Relaxed crystal structures

Cs2Co2O5 (R-3m), relaxed in HSE06:
{"group": "R-3m", "cell": {"a": 5.962, "c": 17.109}, "sites": [["Cs", "3a", 0, 0, 0], ["Cs", "3b", 0, 0, 0.5], ["Co", "6c", 0, 0, 0.2969], ["O", "6c", 0, 0, 0.1987], ["O", "9e", 0.5, 0, 0]]}

Ba4Co2Sc2O11 (R-3m), relaxed in r2SCAN+U:
{"group": "R-3m", "cell": {"a": 5.825, "c": 29.401}, "sites": [["Ba", "3a", 0, 0, 0], ["Ba", "3b", 0, 0, 0.5], ["Ba", "6c", 0, 0, 0.2432], ["Sc", "6c", 0, 0, 0.1272], ["Co", "6c", 0, 0, 0.3894], ["O", "6c", 0, 0, 0.3305], ["O", "9d", 0.5, 0, 0.5], ["O", "18h", 0.4989, 0.5011, 0.2533]]}

Ba4Co2Ga2O11 (R-3m), relaxed in r2SCAN+U:
{"group": "R-3m", "cell": {"a": 5.677, "c": 29}, "sites": [["Ba", "3a", 0, 0, 0], ["Ba", "3b", 0, 0, 0.5], ["Ba", "6c", 0, 0, 0.2426], ["Ga", "6c", 0, 0, 0.1297], ["Co", "6c", 0, 0, 0.3922], ["O", "6c", 0, 0, 0.3325], ["O", "9d", 0.5, 0, 0.5], ["O", "18h", 0.504, 0.496, 0.2504]]}

CsBaCo2O5 (Cm), relaxed in r2SCAN+U:
{"group": "Cm", "cell": {"a": 10.072, "b": 5.827, "c": 6.142, "beta": 122.37}, "sites": [["Cs", "2a", 0, 0, 0], ["Ba", "2a", 0.4976, 0, 0.4963], ["Co", "2a", 0.2181, 0, 0.6634], ["Co", "2a", 0.7855, 0, 0.3499], ["O", "2a", 0.3466, 0, 0.9892], ["O", "2a", 0.6826, 0, 0.0177], ["O", "2a", 0.9997, 0, 0.4942], ["O", "4b", 0.2492, 0.2502, 0.4861]]}

KBaCo2O5 (Cm), relaxed in r2SCAN+U:
{"group": "Cm", "cell": {"a": 9.967, "b": 5.787, "c": 5.82, "beta": 122.21}, "sites": [["K", "2a", 0, 0, 0], ["Ba", "2a", 0.5051, 0, 0.4912], ["Co", "2a", 0.2321, 0, 0.6622], ["Co", "2a", 0.7975, 0, 0.3385], ["O", "2a", 0.4033, 0, 0.9734], ["O", "2a", 0.7324, 0, -0.0014], ["O", "2a", 1.018, 0, 0.5395], ["O", "4b", 0.2415, 0.2488, 0.4491]]}

Ba4Co2Sc2O11 (Cm), relaxed in r2SCAN+U:
{"group": "Cm", "cell": {"a": 10.1, "b": 5.828, "c": 10.349, "beta": 109.11}, "sites": [["Ba", "2a", 0.01, 0, 0], ["Ba", "2a", 0.4876, 0, 0.5001], ["Ba", "2a", 0.2344, 0, 0.7316], ["Ba", "2a", 0.7446, 0, 0.2686], ["Sc", "2a", 0.1146, 0, 0.382], ["Sc", "2a", 0.8609, 0, 0.618], ["Co", "2a", 0.3781, 0, 0.1679], ["Co", "2a", 0.6009, 0, 0.832], ["O", "2a", 0.2877, 0, 0.9933], ["O", "2a", 0.6261, 0, 0.0063], ["O", "2a", -0.0166, 0, 0.4951], ["O", "4b", 0.2341, 0.2518, 0.5024], ["O", "2a", 0.2466, 0, 0.2528], ["O", "2a", 0.7521, 0, 0.774], ["O", "4b", 0.4864, 0.2491, 0.2338], ["O", "4b", 0.4967, 0.2469, 0.7525]]}

Ba3Co3O8 (P-3m1), relaxed in r2SCAN+U:
{"group": "P-3m1", "cell": {"a": 5.703, "c": 7.407}, "sites": [["Ba", "1a", 0, 0, 0], ["Ba", "2d", "1/3", "2/3", 0.6527], ["Co", "1b", 0, 0, 0.5], ["Co", "2d", "1/3", "2/3", 0.2267], ["O", "2d", "1/3", "2/3", -0.008], ["O", "6i", 0.1655, 0.8345, 0.3248]]}
